Relaxed structures: P6/mmm YB2(10-11) on P63/mmc Na3As(0001)

7 cells of YB2(10-11) on 5 of Na3As(0001), with [2-1-1-3] along [11-20]; the film is strained by −0.5% and −1.4% in the plane and +0.4% along its normal. The learned potential PET-MAD placed the film on the substrate, for up to three pairs of terminations. DFT then relaxed up to 6 Å on each side of the interface, with the rest of the substrate held and the rest of the film rigid, and the same atoms of each slab alone.

The interface (25 As, 84 B, 75 Na and 42 Y atoms), relaxed in r2SCAN+rVV10:
226
Lattice="5.0107 0 0 -2.5054 21.697 0 0 0 48" pbc="T T F"
Na 0.002 2.894 6.778
Na 2.507 7.234 6.778
Na 0.002 11.573 6.778
Na 2.507 15.913 6.778
Na 0.002 20.252 6.778
As 2.506 1.444 8.207
As 0 5.784 8.207
As 2.506 10.123 8.207
As 0 14.462 8.207
As 2.506 18.802 8.207
Na 0.001 -0.002 8.288
Na 2.507 4.338 8.288
Na 0.001 8.677 8.288
Na 2.507 13.017 8.288
Na 0.001 17.356 8.288
Na -0.006 2.888 9.775
Na 2.5 7.228 9.775
Na -0.006 11.567 9.775
Na 2.5 15.906 9.775
Na -0.006 20.246 9.775
Na 2.493 1.445 11.192
Na -0.012 5.784 11.192
Na 2.493 10.124 11.192
Na -0.012 14.463 11.192
Na 2.493 18.802 11.192
Na 0 0 12.711
As 0 2.893 12.711
Na 2.505 4.339 12.711
As 2.505 7.232 12.711
Na 0 8.679 12.711
As 0 11.572 12.711
Na 2.505 13.018 12.711
As 2.505 15.911 12.711
Na 0 17.358 12.711
As 0 20.25 12.711
Na 2.505 1.446 14.221
Na 0 5.786 14.221
Na 2.505 10.125 14.221
Na 0 14.465 14.221
Na 2.505 18.804 14.221
Na 0 2.893 15.666
Na 2.505 7.232 15.666
Na 0 11.572 15.666
Na 2.505 15.911 15.666
Na 0 20.25 15.666
Na 0 0 17.176
As 2.505 1.446 17.176
Na 2.505 4.339 17.176
As 0 5.786 17.176
Na 0 8.679 17.176
As 2.505 10.125 17.176
Na 2.505 13.018 17.176
As 0 14.465 17.176
Na 0 17.358 17.176
As 2.505 18.804 17.176
Na 0 2.893 18.686
Na 2.505 7.232 18.686
Na 0 11.572 18.686
Na 2.505 15.911 18.686
Na 0 20.25 18.686
Na 2.505 1.446 20.13
Na 0 5.786 20.13
Na 2.505 10.125 20.13
Na 0 14.465 20.13
Na 2.505 18.804 20.13
Na 0 0 21.64
As 0 2.893 21.64
Na 2.505 4.339 21.64
As 2.505 7.232 21.64
Na 0 8.679 21.64
As 0 11.572 21.64
Na 2.505 13.018 21.64
As 2.505 15.911 21.64
Na 0 17.358 21.64
As 0 20.25 21.64
Na -0.19 5.781 23.108
Na 2.239 9.975 23.057
Na 0.05 14.479 23.103
Na 2.593 1.493 23.179
Na 2.845 18.668 23.169
Na -0.446 11.318 24.392
Na 0.506 19.953 24.535
Na 2.178 6.804 24.594
Na -0.259 3.209 24.735
Na 2.888 16.137 24.988
Na -1.815 21.583 25.261
Na -0.465 8.474 25.616
Na 1.86 12.802 25.664
As 1.825 9.985 25.86
As 3.066 1.255 26.088
As -1.535 18.778 26.172
As -0.358 5.764 26.318
Na 2.091 4.332 26.936
Na 0.875 17.527 27.008
Na 2.379 7.553 27.35
Na -0.65 13.913 27.25
Na 1.499 20.435 27.312
Na 0.523 1.74 27.381
Na -0.996 10.775 27.368
As 1.755 14.994 27.434
Y -0.898 19.422 29.313
Y 2.799 0.844 29.376
Y -0.07 6.927 29.38
Y 1.092 10.047 29.431
B 0.676 15.406 29.351
B 1.391 3.052 29.531
Y 3.934 3.91 29.485
B 3.587 9.171 29.499
B -0.406 12.292 29.487
Y 2.136 13.123 29.531
Y -1.808 16.323 29.463
B 1.607 18.583 29.539
B -2.221 21.659 29.497
B 2.418 6.11 29.585
B 2.482 7.814 30.043
B -0.384 14.024 30.035
B 0.675 17.186 29.995
B 1.688 20.286 30.02
B 0.324 1.67 30.055
B 1.432 4.742 30.06
B 3.583 10.898 30.057
B 4.237 2.036 31.516
B 0.305 5.137 31.533
B 1.378 8.208 31.518
B 2.463 11.285 31.522
B -1.468 14.432 31.495
B -0.404 17.544 31.49
B 0.636 20.636 31.506
Y 1.802 2.872 31.949
Y 3.949 9.05 31.943
Y 0.01 12.163 31.935
Y 1.079 15.288 31.883
Y 2.166 18.381 31.939
Y -1.798 21.472 31.928
Y 2.89 5.963 31.971
B -1.451 16.15 32.249
B -0.372 19.252 32.247
B 3.197 0.651 32.256
B 4.278 3.749 32.263
B 0.354 6.841 32.266
B 1.423 9.934 32.26
B 2.489 13.052 32.262
B 2.154 1.01 33.818
B 3.23 4.11 33.826
B -0.699 7.209 33.825
B 0.368 10.303 33.82
B 1.443 13.419 33.813
B 2.511 16.512 33.814
B -1.422 19.61 33.81
Y 4.67 1.875 34.188
Y 0.733 4.975 34.188
Y 1.807 8.074 34.188
Y 2.881 11.174 34.188
Y -1.056 14.274 34.188
Y 0.018 17.373 34.188
Y 1.091 20.473 34.188
B 2.17 2.741 34.573
B 3.244 5.841 34.573
B -0.693 8.941 34.573
B 0.38 12.04 34.573
B 1.454 15.14 34.573
B 2.528 18.239 34.573
B -1.409 21.339 34.573
B 0.042 0.007 36.109
B 1.116 3.107 36.109
B 2.189 6.206 36.109
B 3.263 9.306 36.109
B -0.674 12.405 36.109
B 0.4 15.505 36.109
B 1.473 18.605 36.109
Y 2.552 0.873 36.493
Y 3.626 3.973 36.493
Y -0.311 7.072 36.493
Y 0.762 10.172 36.493
Y 1.836 13.272 36.493
Y 2.91 16.371 36.493
Y -1.027 19.471 36.493
B 0.046 1.743 36.867
B 1.12 4.842 36.867
B 2.194 7.942 36.867
B 3.268 11.041 36.867
B -0.669 14.141 36.867
B 0.404 17.241 36.867
B 1.478 20.34 36.867
B 4.001 2.108 38.457
B 0.064 5.207 38.457
B 1.138 8.307 38.457
B 2.212 11.406 38.457
B 3.286 14.506 38.457
B -0.651 17.606 38.457
B 0.422 20.705 38.457
Y 1.487 2.978 38.739
Y 2.561 6.077 38.739
Y 3.635 9.177 38.739
Y -0.302 12.276 38.739
Y 0.771 15.376 38.739
Y 1.845 18.476 38.739
Y -2.092 21.575 38.739
B 2.96 0.734 39.183
B 4.034 3.833 39.183
B 0.097 6.933 39.183
B 1.171 10.032 39.183
B 2.244 13.132 39.183
B -1.693 16.231 39.183
B -0.619 19.331 39.183
B 1.809 1.135 40.713
B 2.883 4.235 40.713
B 3.956 7.334 40.713
B 0.019 10.434 40.713
B 1.093 13.533 40.713
B 2.167 16.633 40.713
B -1.77 19.733 40.713
Y 4.327 1.999 41.249
B 1.828 2.864 41.191
Y 0.391 5.099 41.249
B 2.901 5.963 41.191
Y 1.464 8.198 41.249
B -1.036 9.063 41.191
Y 2.538 11.298 41.249
B 0.038 12.163 41.191
Y -1.399 14.397 41.249
B 1.112 15.262 41.191
Y -0.325 17.497 41.249
B 2.186 18.362 41.191
Y 0.748 20.596 41.249
B -1.751 21.461 41.191

The strained slab of P6/mmm YB2(10-11) alone (84 B and 42 Y atoms), relaxed in r2SCAN+rVV10:
126
Lattice="5.0107 0 0 -2.5054 21.697 0 0 0 25.6" pbc="T T F"
Y 2.816 0.772 6.93
Y 3.89 3.872 6.93
Y -0.047 6.971 6.93
Y 1.027 10.071 6.93
Y 2.1 13.17 6.93
Y -1.837 16.27 6.93
Y -0.763 19.369 6.93
B 1.371 3.011 6.976
B 2.445 6.111 6.976
B 3.519 9.21 6.976
B -0.418 12.309 6.976
B 0.655 15.409 6.976
B 1.729 18.509 6.976
B -2.208 21.608 6.975
B 0.325 1.633 7.468
B 1.399 4.733 7.468
B 2.473 7.833 7.468
B 3.546 10.933 7.468
B -0.391 14.032 7.468
B 0.683 17.132 7.468
B 1.757 20.232 7.468
B 4.204 2.027 8.972
B 0.267 5.126 8.971
B 1.34 8.225 8.972
B 2.414 11.325 8.972
B -1.523 14.425 8.972
B -0.449 17.524 8.971
B 0.624 20.624 8.972
Y 1.765 2.872 9.4
Y 2.839 5.972 9.4
Y 3.912 9.071 9.4
Y -0.025 12.171 9.4
Y 1.049 15.27 9.4
Y 2.123 18.37 9.4
Y -1.814 21.47 9.4
B 3.173 0.649 9.712
B 4.247 3.749 9.712
B 0.31 6.848 9.712
B 1.383 9.948 9.712
B 2.457 13.048 9.712
B -1.48 16.147 9.712
B -0.406 19.246 9.712
B 2.129 1.01 11.278
B 3.203 4.109 11.278
B -0.735 7.209 11.278
B 0.339 10.309 11.278
B 1.413 13.408 11.278
B 2.487 16.508 11.278
B -1.45 19.608 11.278
Y 4.642 1.874 11.646
Y 0.705 4.974 11.646
Y 1.778 8.073 11.646
Y 2.852 11.173 11.646
Y -1.085 14.273 11.646
Y -0.011 17.372 11.646
Y 1.063 20.472 11.646
B 2.141 2.74 12.03
B 3.215 5.84 12.03
B -0.722 8.94 12.03
B 0.352 12.039 12.03
B 1.425 15.139 12.03
B 2.499 18.238 12.03
B -1.438 21.338 12.03
B 0.013 0.006 13.567
B 1.087 3.106 13.567
B 2.161 6.205 13.567
B 3.234 9.305 13.567
B -0.703 12.404 13.567
B 0.371 15.504 13.567
B 1.445 18.604 13.567
Y 2.523 0.872 13.951
Y 3.597 3.972 13.951
Y -0.34 7.071 13.951
Y 0.734 10.171 13.951
Y 1.808 13.27 13.951
Y 2.881 16.37 13.951
Y -1.056 19.47 13.951
B 0.018 1.742 14.324
B 1.092 4.841 14.324
B 2.165 7.941 14.324
B 3.239 11.04 14.324
B -0.698 14.14 14.324
B 0.376 17.239 14.324
B 1.449 20.339 14.324
B 3.973 2.107 15.914
B 0.036 5.206 15.914
B 1.109 8.306 15.914
B 2.183 11.405 15.914
B 3.257 14.505 15.914
B -0.68 17.605 15.914
B 0.394 20.704 15.914
Y 1.459 2.976 16.197
Y 2.532 6.076 16.197
Y 3.606 9.176 16.197
Y -0.331 12.275 16.197
Y 0.743 15.375 16.197
Y 1.817 18.474 16.197
Y -2.12 21.574 16.197
B 2.932 0.732 16.641
B 4.005 3.832 16.641
B 0.068 6.932 16.641
B 1.142 10.031 16.641
B 2.216 13.131 16.641
B -1.721 16.23 16.641
B -0.647 19.33 16.641
B 1.78 1.134 18.171
B 2.854 4.234 18.171
B 3.928 7.333 18.171
B -0.009 10.433 18.171
B 1.064 13.532 18.171
B 2.138 16.632 18.171
B -1.799 19.731 18.171
B 1.799 2.863 18.649
B 2.873 5.962 18.649
B 3.947 9.062 18.649
B 0.01 12.161 18.649
B 1.083 15.261 18.649
B 2.157 18.361 18.649
B -1.78 21.46 18.649
Y 4.299 1.998 18.706
Y 0.362 5.098 18.706
Y 1.436 8.197 18.706
Y 2.509 11.297 18.706
Y -1.428 14.396 18.706
Y -0.354 17.496 18.706
Y 0.72 20.595 18.706
